Relaxed structures from a DFT study of the coincidence interface of NiAl(110) with Al-terminated α-Al2O3(0001)

They can include metastable forms and reference structures, such as a clean host or a free molecule. Learned potentials proposed many of the starting structures, and made any amorphous part.

A slab (Al98Ni58O60), relaxed in r2SCAN with the first 216 atoms held:
216
Lattice="0 8.0993 0 -11.4542 -4.0497 0 0 0 32.1669" pbc="T T F"
Al -7.766 -1.213 4.899
Ni -9.197 -3.237 5.094
Al -10.628 -1.212 4.902
Al -4.9 -1.213 4.901
Al -10.627 2.837 4.902
Al -7.764 2.838 4.902
Al -4.902 2.838 4.902
Al -2.037 2.837 4.903
Al -2.036 6.888 4.905
Ni -9.195 0.813 5.088
Ni -6.332 0.814 5.088
Ni -3.468 0.813 5.09
Ni -0.601 0.814 5.093
Ni -6.334 4.863 5.092
Ni -3.469 4.863 5.091
Ni -0.608 4.863 5.088
Al -10.627 -3.24 7.007
Ni -9.195 -1.214 7.027
Ni -6.334 -1.211 7.02
Ni -3.468 -1.213 7.03
Al -10.628 0.81 6.998
Al -7.765 0.811 6.998
Al -4.9 0.811 6.998
Al -2.036 0.81 7.002
Ni -9.196 2.835 7.034
Ni -6.334 2.835 7.035
Ni -3.469 2.836 7.029
Ni -0.606 2.836 7.029
Al -7.765 4.859 7.006
Al -4.902 4.86 7.001
Al -2.037 4.86 7.001
Ni -0.603 6.885 7.033
Ni -9.194 -3.245 9.031
Al -10.629 -1.221 9.036
Al -7.764 -1.22 9.035
Al -4.902 -1.221 9.034
Ni -9.196 0.805 9.016
Ni -6.331 0.804 9.015
Ni -3.472 0.803 9.021
Ni -0.604 0.803 9.029
Al -10.626 2.831 9.046
Al -7.761 2.831 9.047
Al -4.903 2.831 9.043
Al -2.039 2.829 9.039
Ni -6.332 4.854 9.026
Ni -3.472 4.854 9.021
Ni -0.605 4.853 9.02
Al -2.037 6.88 9.038
Ni -9.198 -1.221 11.05
Ni -6.328 -1.216 11.044
Al -10.624 -3.246 11.077
Ni -3.473 -1.224 11.056
Al -10.627 0.809 11.058
Al -7.762 0.806 11.055
Al -4.895 0.806 11.064
Al -2.044 0.807 11.059
Ni -9.189 2.833 11.069
Ni -6.325 2.824 11.082
Ni -3.475 2.831 11.058
Ni -0.604 2.828 11.058
Al -7.757 4.855 11.07
Al -4.907 4.855 11.071
Al -2.042 4.854 11.058
Ni -0.611 6.882 11.061
Al -10.63 -1.219 13.08
Al -7.773 -1.215 13.061
Al -4.898 -1.215 13.079
Ni -9.19 0.822 13.081
Ni -6.324 0.819 13.083
Ni -3.458 0.814 13.11
Ni -0.638 0.811 13.091
Al -10.627 2.836 13.081
Al -7.742 2.836 13.099
Al -4.892 2.837 13.105
Al -2.04 2.837 13.079
Ni -9.164 4.855 13.117
Ni -6.337 4.865 13.131
Ni -3.474 4.87 13.095
Ni -0.613 4.873 13.076
Al -2.055 6.885 13.086
Ni -6.341 -1.206 15.019
Al -10.665 -3.27 15.06
Ni -9.219 -1.246 15.077
Al -10.622 0.781 15.089
Al -7.776 0.755 15.112
Al -4.886 0.793 15.119
Ni -9.142 2.835 15.082
Ni -6.312 2.809 15.148
Ni -3.457 2.832 15.098
Ni -0.605 2.812 15.083
Al -4.909 4.83 15.149
Al -2.014 4.804 15.121
Ni -3.477 6.86 15.129
Ni -0.654 6.861 15.073
Al -2.054 0.833 15.218
Al -7.706 4.896 15.251
Al -5.076 -1.274 17.048
Ni -6.39 0.765 17.047
Al -10.628 2.76 16.966
Ni -9.315 4.755 17.037
Al -10.659 -1.296 17.108
Ni -3.394 4.808 17.095
Al -2.042 6.801 17.148
Ni -7.781 -1.317 17.154
Ni -3.529 0.625 17.246
Ni -9.168 0.729 17.16
Ni -0.555 0.661 17.207
Al -4.758 2.719 17.192
Al -7.76 2.786 17.151
Ni -2.02 2.792 17.175
Ni -0.568 4.785 17.178
Ni -6.201 4.637 17.409
Al -10.524 1.119 19.046
Al -1.984 1.372 19.026
Al -8.677 -2.528 19.069
Al -4.316 5.34 19.135
Al -7.59 0.144 19.193
Al -11.098 4.092 19.422
Al -1.846 4.107 19.373
Al -4.343 0.106 19.46
Al -6.512 3.89 19.611
O -10.368 2.609 20.191
O -10.205 -2.654 20.273
O -8.019 -1.4 20.313
O -5.93 0.008 20.272
O -1.239 0.111 20.318
O -1.244 2.599 20.305
O -8.121 4.182 20.338
O -3.494 4.155 20.324
O -3.585 6.685 20.276
O -10.452 0.088 20.43
O -7.963 1.423 20.363
O -3.37 1.352 20.362
O -5.726 2.59 20.423
O -5.656 5.342 20.437
O -1.131 5.43 20.359
Al -11.103 -1.336 21.203
Al -8.839 2.692 21.208
Al -1.971 6.765 21.181
Al -6.51 -1.373 21.299
Al -4.198 2.719 21.255
Al -11.177 1.304 21.637
Al -6.536 1.376 21.565
Al -8.824 -2.7 21.684
Al -1.945 1.341 21.676
Al -4.24 5.38 21.729
O -9.69 -1.355 22.536
O -7.224 -0.097 22.537
O -2.667 -0.111 22.518
O -4.947 1.435 22.543
O -0.352 1.443 22.516
O -9.565 1.472 22.532
O -7.411 2.716 22.54
O -2.812 2.696 22.548
O -9.55 3.948 22.499
O -0.536 6.757 22.51
O -5.104 -1.352 22.562
O -4.927 3.944 22.588
O -0.39 3.923 22.56
O -7.239 5.498 22.564
O -2.66 5.505 22.553
Al -8.828 0.026 23.377
Al -4.248 0.015 23.427
Al -11.122 4.046 23.404
Al -6.539 4.043 23.435
Al -1.957 4.053 23.436
Al -11.112 -1.36 23.845
Al -8.822 2.685 23.835
Al -1.948 6.737 23.839
Al -6.537 -1.349 23.88
Al -4.247 2.677 23.865
O -10.397 -2.797 24.731
O -10.26 0 24.732
O -1.099 0 24.728
O -8.106 1.257 24.734
O -3.521 1.252 24.749
O -10.404 2.784 24.739
O -7.974 4.045 24.745
O -1.236 5.306 24.743
O -8.116 -1.269 24.754
O -5.676 -0.001 24.76
O -5.822 2.779 24.768
O -1.236 2.774 24.761
O -3.386 4.04 24.757
O -5.818 5.307 24.758
O -3.526 6.831 24.758
Al -11.118 1.347 25.75
Al -8.831 -2.701 25.759
Al -6.542 1.349 25.768
Al -1.954 1.346 25.766
Al -4.247 5.397 25.772
Al -8.834 -0.011 25.99
Al -4.25 -0.012 26.019
Al -11.121 4.039 25.994
Al -6.543 4.04 26.021
Al -1.959 4.036 26.017
O -9.483 -1.391 26.924
O -4.901 -1.394 26.943
O -7.325 0.111 26.933
O -2.734 0.109 26.941
O -9.675 1.263 26.917
O -5.093 1.264 26.939
O -0.508 1.26 26.925
O -7.194 2.656 26.94
O -2.608 2.653 26.942
O -9.613 4.162 26.931
O -5.029 4.16 26.949
O -0.445 4.163 26.937
O -7.387 5.315 26.937
O -2.801 5.312 26.938
O -0.315 6.707 26.919
Al -11.135 -1.357 27.152
Al -6.556 -1.354 27.163
Al -8.849 2.693 27.151
Al -4.261 2.693 27.17
Al -1.966 6.741 27.155

A slab (Al98Ni58O60), relaxed in r2SCAN with the first 216 atoms held:
216
Lattice="0 8.0993 0 -11.4542 -4.0497 0 0 0 32.1669" pbc="T T F"
Al -7.782 -1.218 4.9
Ni -9.213 -3.242 5.091
Al -10.645 -1.217 4.903
Al -4.916 -1.218 4.9
Al -10.643 2.832 4.903
Al -7.78 2.833 4.903
Al -4.918 2.834 4.904
Al -2.054 2.832 4.903
Al -2.052 6.882 4.903
Ni -9.213 0.808 5.092
Ni -6.349 0.809 5.089
Ni -3.486 0.808 5.088
Ni -0.619 0.808 5.089
Ni -6.349 4.859 5.092
Ni -3.483 4.858 5.093
Ni -0.623 4.858 5.092
Al -10.644 -3.245 7.002
Ni -9.214 -1.219 7.029
Ni -6.349 -1.217 7.02
Ni -3.485 -1.219 7.026
Al -10.645 0.805 7.004
Al -7.781 0.806 7
Al -4.917 0.806 7
Al -2.053 0.805 6.999
Ni -9.212 2.831 7.033
Ni -6.349 2.831 7.038
Ni -3.485 2.831 7.034
Ni -0.623 2.83 7.03
Al -7.78 4.854 7.002
Al -4.917 4.854 7.004
Al -2.053 4.854 7.005
Ni -0.619 6.88 7.031
Ni -9.21 -3.249 9.023
Al -10.646 -1.225 9.039
Al -7.78 -1.226 9.032
Al -4.916 -1.227 9.032
Ni -9.211 0.798 9.024
Ni -6.35 0.796 9.019
Ni -3.484 0.799 9.017
Ni -0.622 0.799 9.021
Al -10.643 2.825 9.045
Al -7.779 2.824 9.047
Al -4.92 2.824 9.046
Al -2.055 2.825 9.045
Ni -6.35 4.847 9.024
Ni -3.484 4.849 9.028
Ni -0.622 4.848 9.029
Al -2.051 6.874 9.036
Ni -6.35 -1.226 11.039
Ni -3.479 -1.23 11.047
Al -10.642 -3.253 11.061
Ni -9.208 -1.23 11.051
Al -10.641 0.8 11.066
Al -7.783 0.8 11.067
Al -4.916 0.799 11.054
Al -2.055 0.801 11.061
Ni -9.209 2.824 11.066
Ni -6.351 2.818 11.086
Ni -3.491 2.824 11.068
Ni -0.62 2.826 11.061
Al -7.776 4.846 11.071
Al -4.919 4.848 11.062
Al -2.056 4.846 11.078
Ni -0.626 6.871 11.066
Ni -9.213 -3.243 13.096
Al -10.629 -1.224 13.079
Al -7.776 -1.223 13.069
Al -4.901 -1.219 13.055
Ni -9.219 0.803 13.109
Ni -6.34 0.817 13.086
Ni -3.495 0.815 13.086
Ni -0.623 0.809 13.085
Al -10.647 2.825 13.089
Al -7.783 2.827 13.107
Al -4.932 2.83 13.107
Al -2.063 2.828 13.083
Ni -3.517 4.846 13.115
Ni -0.605 4.849 13.106
Ni -6.326 4.861 13.111
Al -2.06 6.872 13.086
Ni -6.314 -1.224 15.001
Al -10.682 -3.307 15.13
Ni -9.195 -1.245 15.101
Al -7.774 0.782 15.107
Al -2.069 0.78 15.099
Ni -9.218 2.834 15.107
Ni -3.543 2.819 15.107
Ni -0.585 2.813 15.056
Al -7.742 4.813 15.11
Al -2.056 4.829 15.083
Ni -0.659 6.849 15.092
Ni -3.482 6.858 15.088
Al -4.915 0.746 15.154
Al -10.621 0.834 15.201
Ni -6.346 2.797 15.157
Al -4.94 4.882 15.268
Al -7.592 -1.365 17.012
Al -2.03 2.791 16.966
Ni -9.231 4.833 17.031
Al -10.657 -1.281 17.096
Ni -6.373 0.724 17.127
Ni -0.66 4.772 17.145
Al -2.069 6.817 17.146
Ni -4.916 -1.275 17.166
Ni -9.101 0.611 17.207
Ni -0.687 0.745 17.206
Ni -3.492 0.762 17.191
Al -7.92 2.733 17.16
Al -4.926 2.745 17.193
Ni -10.69 2.797 17.165
Ni -3.353 4.752 17.181
Ni -6.396 4.61 17.364
Al -10.571 1.234 18.979
Al -9.019 -2.532 19.146
Al -2.19 1.315 19.098
Al -4.582 5.483 19.06
Al -7.776 0.278 19.244
Al -4.626 0.117 19.339
Al -11.322 4.024 19.37
Al -2.104 4.244 19.435
Al -6.747 3.976 19.604
O -8.243 -1.317 20.214
O -1.506 2.665 20.241
O -10.472 -2.634 20.293
O -3.833 -1.342 20.29
O -6.167 0.098 20.287
O -1.459 0.151 20.333
O -3.626 1.385 20.325
O -10.593 2.645 20.279
O -3.759 4.231 20.311
O -10.72 0.161 20.366
O -8.209 1.51 20.401
O -5.988 2.669 20.433
O -8.363 4.251 20.367
O -5.911 5.425 20.411
O -1.395 5.527 20.393
Al -11.356 -1.26 21.163
Al -4.441 2.777 21.222
Al -2.24 6.835 21.21
Al -6.763 -1.304 21.282
Al -9.073 2.763 21.262
Al -11.413 1.39 21.598
Al -6.77 1.453 21.587
Al -9.091 -2.654 21.727
Al -2.201 1.401 21.69
Al -4.493 5.448 21.694
O -9.939 -1.28 22.513
O -7.479 -0.032 22.528
O -2.917 -0.04 22.527
O -5.187 1.504 22.544
O -0.602 1.514 22.505
O -3.059 2.767 22.523
O -9.798 4.009 22.535
O -0.637 3.992 22.53
O -0.789 6.822 22.529
O -7.494 -2.53 22.554
O -5.361 -1.287 22.557
O -9.813 1.534 22.55
O -7.656 2.783 22.565
O -5.178 4.014 22.578
O -2.924 5.576 22.56
Al -11.382 -3.987 23.413
Al -9.079 0.093 23.38
Al -4.502 0.077 23.424
Al -6.78 4.117 23.438
Al -2.204 4.126 23.419
Al -11.365 -1.288 23.829
Al -2.198 6.8 23.846
Al -6.786 -1.279 23.873
Al -9.074 2.749 23.861
Al -4.498 2.748 23.853
O -10.65 -2.726 24.727
O -8.368 -1.203 24.747
O -10.511 0.064 24.729
O -1.351 0.068 24.733
O -8.354 1.321 24.743
O -3.772 1.322 24.744
O -1.489 2.842 24.746
O -3.636 4.107 24.749
O -1.485 5.37 24.741
O -3.778 -1.199 24.758
O -5.927 0.068 24.756
O -6.069 2.849 24.771
O -10.655 2.851 24.756
O -8.223 4.116 24.752
O -6.07 5.377 24.754
Al -9.083 -2.632 25.76
Al -11.37 1.413 25.753
Al -6.79 1.418 25.771
Al -2.206 1.416 25.761
Al -4.497 5.465 25.765
Al -11.373 -3.993 26
Al -9.083 0.056 25.991
Al -4.499 0.057 26.015
Al -6.795 4.109 26.023
Al -2.209 4.104 26.005
O -9.734 -1.324 26.923
O -5.15 -1.326 26.94
O -7.574 0.177 26.934
O -2.985 0.178 26.939
O -9.926 1.329 26.92
O -5.342 1.332 26.939
O -0.76 1.331 26.923
O -7.446 2.724 26.943
O -2.857 2.722 26.934
O -9.864 4.23 26.934
O -5.279 4.231 26.947
O -0.697 4.229 26.932
O -7.638 5.385 26.938
O -3.051 5.379 26.93
O -0.569 6.773 26.926
Al -11.385 -1.288 27.15
Al -6.804 -1.286 27.167
Al -9.101 2.76 27.157
Al -4.51 2.763 27.16
Al -2.22 6.809 27.159

A slab (Al98Ni58O60), relaxed in r2SCAN with the first 2 atoms held:
216
Lattice="0 8.0993 0 -11.4542 -4.0497 0 0 0 45.0876" pbc="T T F"
O -1.565 2.77 12.035
Ni -9.21 -1.258 26.471
Al -9.138 -0.011 7.4
Al -4.556 -0.011 7.4
Al -11.429 4.038 7.4
Al -6.847 4.038 7.4
Al -2.265 4.038 7.4
O -10.597 -2.631 7.624
O -8.372 -1.48 7.616
O -10.792 0.027 7.622
O -6.21 0.027 7.621
O -1.628 0.027 7.622
O -8.306 1.419 7.623
O -3.724 1.419 7.624
O -10.663 2.57 7.616
O -6.081 2.57 7.616
O -1.499 2.57 7.616
O -8.501 4.077 7.621
O -3.919 4.077 7.621
O -6.015 5.468 7.623
O -1.434 5.468 7.624
O -3.79 6.62 7.616
Al -11.441 -1.357 8.542
Al -6.859 -1.357 8.541
Al -9.15 2.693 8.541
Al -4.568 2.693 8.542
Al -2.277 6.743 8.542
Al -9.153 -2.715 8.796
Al -11.444 1.334 8.796
Al -6.862 1.334 8.795
Al -2.28 1.334 8.796
Al -4.571 5.384 8.796
O -7.582 -2.625 9.809
O -10.01 -1.361 9.809
O -5.429 -1.361 9.809
O -7.583 -0.1 9.799
O -3.002 -0.1 9.8
O -9.872 1.425 9.809
O -5.291 1.425 9.809
O -0.709 1.425 9.81
O -7.719 2.688 9.809
O -3.138 2.688 9.81
O -9.874 3.95 9.8
O -5.292 3.95 9.8
O -0.711 3.95 9.801
O -3 5.475 9.81
O -0.847 6.738 9.81
Al -9.159 -0.005 10.71
Al -4.578 -0.005 10.71
Al -11.45 4.045 10.71
Al -6.869 4.045 10.709
Al -2.287 4.045 10.711
Al -11.444 -1.374 11.122
Al -6.862 -1.374 11.121
Al -9.153 2.675 11.121
Al -4.571 2.675 11.122
Al -2.28 6.725 11.122
O -10.731 -2.804 12.022
O -8.438 -1.279 12.031
O -3.857 -1.279 12.032
O -10.593 -0.018 12.022
O -6.011 -0.018 12.022
O -1.43 -0.018 12.023
O -8.44 1.246 12.022
O -3.858 1.246 12.022
O -10.729 2.77 12.032
O -6.147 2.77 12.031
O -8.302 4.032 12.022
O -3.72 4.032 12.022
O -6.149 5.295 12.022
O -1.568 5.295 12.023
Al -9.16 -2.713 13.035
Al -11.451 1.336 13.036
Al -6.869 1.336 13.035
Al -2.287 1.336 13.037
Al -4.578 5.386 13.036
Al -9.163 -0.023 13.29
Al -4.581 -0.023 13.29
Al -6.872 4.027 13.29
Al -2.29 4.027 13.291
Al 0.001 8.077 13.29
O -9.812 -1.406 14.21
O -5.23 -1.406 14.21
O -7.65 0.101 14.215
O -3.068 0.101 14.216
O -10.006 1.252 14.208
O -5.425 1.252 14.208
O -0.843 1.252 14.209
O -7.521 2.644 14.21
O -2.94 2.643 14.212
O -9.94 4.15 14.215
O -5.359 4.15 14.215
O -0.777 4.151 14.217
O -7.716 5.302 14.207
O -3.134 5.302 14.208
O -0.648 6.693 14.21
Al -6.884 -1.368 14.431
Al -9.174 2.682 14.431
Al -4.593 2.682 14.432
Al -0.011 2.682 14.432
Al -2.302 6.732 14.432
Al -10.64 -1.255 24.349
Al -7.776 -1.255 24.348
Al -4.911 -1.254 24.345
Al -7.778 2.795 24.35
Al -4.915 2.794 24.345
Al -2.05 2.797 24.345
Al -2.049 6.844 24.349
Al -10.64 2.795 24.355
Ni -9.207 0.769 24.537
Ni -6.346 0.77 24.536
Ni -3.478 0.77 24.533
Ni -0.621 0.771 24.535
Ni -9.209 4.82 24.539
Ni -6.342 4.82 24.534
Ni -3.483 4.819 24.535
Ni -0.616 4.821 24.539
Al -10.642 -3.28 26.449
Al -10.639 0.772 26.45
Al -7.776 0.771 26.448
Al -4.912 0.771 26.443
Al -2.051 0.77 26.447
Al -7.774 4.82 26.446
Al -4.913 4.821 26.446
Al -2.051 4.822 26.447
Ni -6.343 -1.254 26.47
Ni -9.207 2.796 26.485
Ni -6.345 2.795 26.477
Ni -3.482 2.795 26.467
Ni -0.62 2.797 26.467
Ni -3.481 6.844 26.478
Ni -0.619 6.845 26.483
Al -4.91 -1.25 28.485
Al -10.639 -1.249 28.477
Al -7.773 -1.249 28.479
Ni -9.205 0.778 28.47
Ni -6.341 0.774 28.465
Ni -3.485 0.776 28.465
Ni -0.619 0.773 28.468
Al -10.641 2.8 28.496
Al -7.773 2.8 28.494
Al -4.917 2.801 28.482
Al -2.053 2.799 28.478
Ni -9.205 4.825 28.465
Ni -6.344 4.825 28.468
Ni -3.483 4.825 28.467
Ni -0.621 4.825 28.468
Al -2.051 6.851 28.495
Al -10.64 -3.274 30.503
Ni -9.197 -1.249 30.49
Ni -6.34 -1.244 30.497
Al -10.634 0.78 30.501
Al -7.768 0.78 30.512
Al -4.912 0.78 30.516
Al -2.061 0.778 30.503
Ni -9.199 2.802 30.521
Ni -6.336 2.806 30.52
Ni -3.497 2.809 30.489
Ni -0.617 2.803 30.486
Al -7.763 4.826 30.509
Al -4.915 4.831 30.516
Al -2.061 4.831 30.508
Ni -3.491 6.856 30.518
Ni -0.622 6.854 30.535
Al -10.617 -1.248 32.497
Al -7.766 -1.248 32.525
Al -4.921 -1.246 32.543
Ni -9.196 0.783 32.543
Ni -0.638 0.775 32.527
Al -10.64 2.805 32.545
Al -2.081 2.807 32.481
Ni -9.191 4.814 32.512
Ni -0.616 4.838 32.515
Ni -6.335 0.782 32.556
Ni -3.488 0.769 32.564
Al -7.766 2.803 32.553
Al -4.916 2.804 32.555
Ni -6.332 4.824 32.574
Ni -3.501 4.834 32.566
Al -2.05 6.853 32.551
Ni -0.627 2.794 34.375
Al -10.621 -3.288 34.511
Ni -6.384 -1.255 34.545
Ni -9.181 -1.233 34.542
Al -10.649 0.797 34.549
Ni -3.503 2.811 34.531
Ni -3.445 6.855 34.535
Al -4.915 0.749 34.603
Al -7.768 0.793 34.573
Al -2.046 0.824 34.606
Ni -9.213 2.797 34.576
Ni -6.333 2.826 34.595
Al -7.809 4.823 34.571
Al -2.017 4.8 34.557
Al -4.91 4.879 34.639
Ni -0.628 6.865 34.591
Al -10.775 -1.262 36.329
Ni -4.903 -1.191 36.511
Ni -0.549 0.659 36.525
Ni -9.211 0.763 36.546
Ni -6.357 0.812 36.496
Ni -1.966 2.84 36.47
Ni -6.425 4.79 36.531
Ni -3.384 4.786 36.509
Ni -9.269 -3.266 36.579
Ni -3.461 0.809 36.553
Ni -0.609 4.9 36.57
Al -7.722 -1.242 36.688
Al -10.612 2.77 36.708
Al -7.786 2.791 36.691
Al -4.823 2.793 36.665
Al -2.175 6.844 36.682
Al -4.885 5.368 38.189
Al -1.967 1.386 38.285
Al -10.657 0.209 38.426
Al -10.713 -2.658 38.524

A slab (Al98Ni58O60), relaxed in r2SCAN with the first 2 atoms held:
216
Lattice="0 8.0993 0 -11.4542 -4.0497 0 0 0 43.4265" pbc="T T F"
O -1.565 2.77 14.264
Ni -9.21 -1.258 28.7
Al -10.662 2.741 6.31
Al -7.513 -1.389 6.385
Ni -9.391 -3.223 6.535
Al -7.879 2.716 6.544
Al -11.032 -1.296 6.562
Al -2.299 6.882 6.641
Al -4.84 2.814 6.714
Ni -4.95 -1.308 6.789
Ni -9.137 0.58 6.771
Ni -0.652 0.585 6.818
Ni -6.386 0.721 6.795
Ni -3.668 0.752 6.8
Ni -2.122 2.767 6.768
Ni -3.325 4.788 6.786
Ni -0.727 4.876 6.785
Ni -6.444 4.606 6.948
Al -10.592 1.077 8.535
Al -9.078 -2.568 8.627
Al -2.248 1.354 8.578
Al -4.619 5.4 8.608
Al -7.795 0.221 8.75
Al -4.681 0.066 8.897
Al -2.138 4.139 8.922
Al -11.423 4.017 8.975
Al -6.814 3.915 9.133
O -8.287 -1.372 9.69
O -10.64 2.575 9.702
O -10.526 -2.68 9.819
O -6.22 0.034 9.83
O -3.69 1.34 9.833
O -1.556 2.599 9.822
O -3.816 4.16 9.819
O -3.896 6.694 9.808
O -10.775 0.071 9.93
O -1.55 0.101 9.855
O -8.274 1.439 9.909
O -6.056 2.601 9.945
O -8.44 4.188 9.86
O -5.971 5.359 9.934
O -1.455 5.448 9.906
Al -11.425 -1.338 10.732
Al -4.509 2.716 10.745
Al -2.303 6.762 10.724
Al -6.832 -1.371 10.804
Al -9.145 2.691 10.762
Al -6.839 1.385 11.111
Al -0.042 5.354 11.133
Al -9.159 -2.73 11.243
Al -2.27 1.336 11.206
Al -4.561 5.381 11.228
O -10.003 -1.359 12.043
O -7.554 -0.102 12.043
O -2.988 -0.11 12.043
O -0.67 1.439 12.036
O -3.132 2.698 12.048
O -9.877 3.932 12.031
O -0.853 6.755 12.033
O -7.565 -2.601 12.061
O -5.432 -1.356 12.078
O -5.257 1.437 12.061
O -9.886 1.467 12.052
O -7.73 2.719 12.071
O -5.248 3.945 12.093
O -0.703 3.92 12.071
O -2.987 5.505 12.077
Al -9.15 0.024 12.902
Al -4.57 0.009 12.948
Al -11.452 4.039 12.94
Al -2.276 4.053 12.949
Al -6.851 4.047 12.958
Al -11.435 -1.362 13.372
Al -6.856 -1.347 13.399
Al -9.143 2.679 13.377
Al -4.567 2.678 13.379
Al -2.271 6.731 13.369
O -10.717 -2.802 14.248
O -10.579 -0.002 14.247
O -8.44 -1.273 14.264
O -3.851 -1.269 14.273
O -5.997 0.002 14.272
O -1.42 -0.003 14.251
O -8.424 1.249 14.252
O -3.841 1.25 14.263
O -10.728 2.78 14.265
O -6.144 2.779 14.281
O -8.295 4.05 14.26
O -3.707 4.04 14.267
O -6.14 5.305 14.267
O -1.554 5.3 14.259
Al -9.152 -2.703 15.283
Al -11.441 1.343 15.275
Al -6.861 1.348 15.29
Al -2.277 1.345 15.285
Al -4.568 5.395 15.288
Al -9.154 -0.015 15.512
Al -4.57 -0.013 15.538
Al -11.443 4.035 15.524
Al -6.865 4.038 15.54
Al -2.281 4.033 15.532
O -9.808 -1.394 16.442
O -7.643 0.105 16.45
O -9.994 1.262 16.436
O -0.828 1.264 16.442
O -0.765 4.154 16.45
O -0.642 6.702 16.444
O -5.225 -1.396 16.457
O -3.054 0.105 16.458
O -5.412 1.266 16.455
O -7.52 2.654 16.455
O -2.931 2.652 16.456
O -9.931 4.155 16.452
O -5.348 4.156 16.461
O -7.706 5.317 16.452
O -3.12 5.313 16.45
Al -6.876 -1.356 16.716
Al -9.17 2.689 16.71
Al -4.581 2.693 16.714
Al -0.001 2.69 16.709
Al -2.29 6.739 16.709
Al -10.641 -1.259 26.579
Al -7.779 -1.259 26.579
Al -4.915 -1.259 26.578
Al -10.642 2.79 26.579
Al -7.778 2.79 26.579
Al -4.915 2.79 26.578
Al -2.051 2.79 26.578
Al -2.051 6.84 26.578
Ni -9.21 0.766 26.759
Ni -6.347 0.766 26.758
Ni -3.483 0.766 26.758
Ni -0.619 0.766 26.758
Ni -9.21 4.815 26.759
Ni -6.347 4.815 26.758
Ni -3.483 4.815 26.758
Ni -0.619 4.815 26.758
Al -10.642 -3.284 28.673
Ni -6.347 -1.259 28.698
Al -10.642 0.766 28.673
Al -7.778 0.766 28.673
Al -4.915 0.766 28.673
Al -2.051 0.766 28.673
Ni -9.21 2.791 28.697
Ni -6.347 2.791 28.698
Ni -3.483 2.791 28.698
Ni -0.62 2.791 28.698
Al -7.779 4.816 28.673
Al -4.915 4.815 28.673
Al -2.051 4.815 28.673
Ni -3.483 6.84 28.697
Ni -0.62 6.84 28.698
Al -10.642 -1.259 30.714
Al -7.778 -1.259 30.714
Al -4.915 -1.259 30.714
Ni -9.21 0.765 30.693
Ni -6.347 0.765 30.693
Ni -3.483 0.765 30.692
Ni -0.62 0.765 30.693
Al -10.642 2.79 30.714
Al -7.778 2.79 30.714
Al -4.915 2.79 30.714
Al -2.051 2.79 30.714
Ni -9.21 4.815 30.693
Ni -6.347 4.815 30.693
Ni -3.483 4.815 30.692
Ni -0.62 4.815 30.692
Al -2.051 6.84 30.714
Al -10.642 -3.285 32.728
Ni -6.347 -1.26 32.75
Al -10.642 0.765 32.728
Al -7.779 0.765 32.728
Al -4.915 0.765 32.728
Al -2.051 0.765 32.728
Ni -9.21 2.79 32.749
Ni -6.347 2.79 32.75
Ni -3.483 2.79 32.75
Ni -0.62 2.79 32.75
Al -7.778 4.815 32.728
Al -4.915 4.815 32.728
Al -2.051 4.815 32.728
Ni -3.483 6.839 32.75
Ni -0.62 6.839 32.75
Ni -9.21 -1.26 32.75
Ni -9.21 0.765 34.744
Ni -6.347 0.765 34.744
Ni -3.483 0.765 34.744
Ni -0.62 0.765 34.744
Ni -9.21 4.814 34.744
Ni -6.347 4.814 34.744
Ni -3.483 4.814 34.744
Ni -0.62 4.814 34.744
Al -10.642 -1.26 34.769
Al -7.778 -1.26 34.769
Al -4.915 -1.26 34.769
Al -10.642 2.79 34.768
Al -7.779 2.79 34.768
Al -4.915 2.79 34.769
Al -2.051 2.79 34.769
Al -2.051 6.839 34.769
Ni -9.21 -1.26 36.682
Ni -6.347 -1.26 36.682
Ni -9.21 2.789 36.681
Ni -6.347 2.789 36.681
Ni -3.483 2.789 36.682
Ni -0.62 2.789 36.682
Ni -3.483 6.839 36.682
Ni -0.62 6.839 36.682
Al -10.642 -3.285 36.866
Al -10.642 0.764 36.866
Al -7.779 0.764 36.866
Al -4.915 0.764 36.866
Al -2.051 0.764 36.866
Al -7.779 4.814 36.866
Al -4.915 4.814 36.867
Al -2.051 4.814 36.866
